Relaxed crystal structures

Gd2BiAuO6 (P-1), relaxed in r2SCAN:
{"group": "P-1", "cell": {"a": 3.69, "b": 5.63, "c": 7.132, "alpha": 89.89, "beta": 103.04, "gamma": 91.56}, "sites": [["Gd", "2i", 0.3888, 0.4715, 0.732], ["Bi", "1a", 0, 0, 0], ["Au", "1b", 0, 0, 0.5], ["O", "2i", 0.1295, 0.7948, 0.297], ["O", "2i", 0.1586, 0.3088, 0.3917], ["O", "2i", 0.4771, 0.736, 0.9756]]}

Gd2O3 (Pnma), relaxed in r2SCAN:
{"group": "Pnma", "cell": {"a": 6.052, "b": 3.383, "c": 13.169}, "sites": [["Gd", "4c", 0.7576, 0.25, 0.5524], ["Gd", "4c", 0.1859, 0.25, 0.1973], ["O", "4c", 0.028, 0.25, 0.3901], ["O", "4c", 0.8595, 0.25, 0.9373], ["O", "4c", 0.126, 0.25, 0.7805]]}
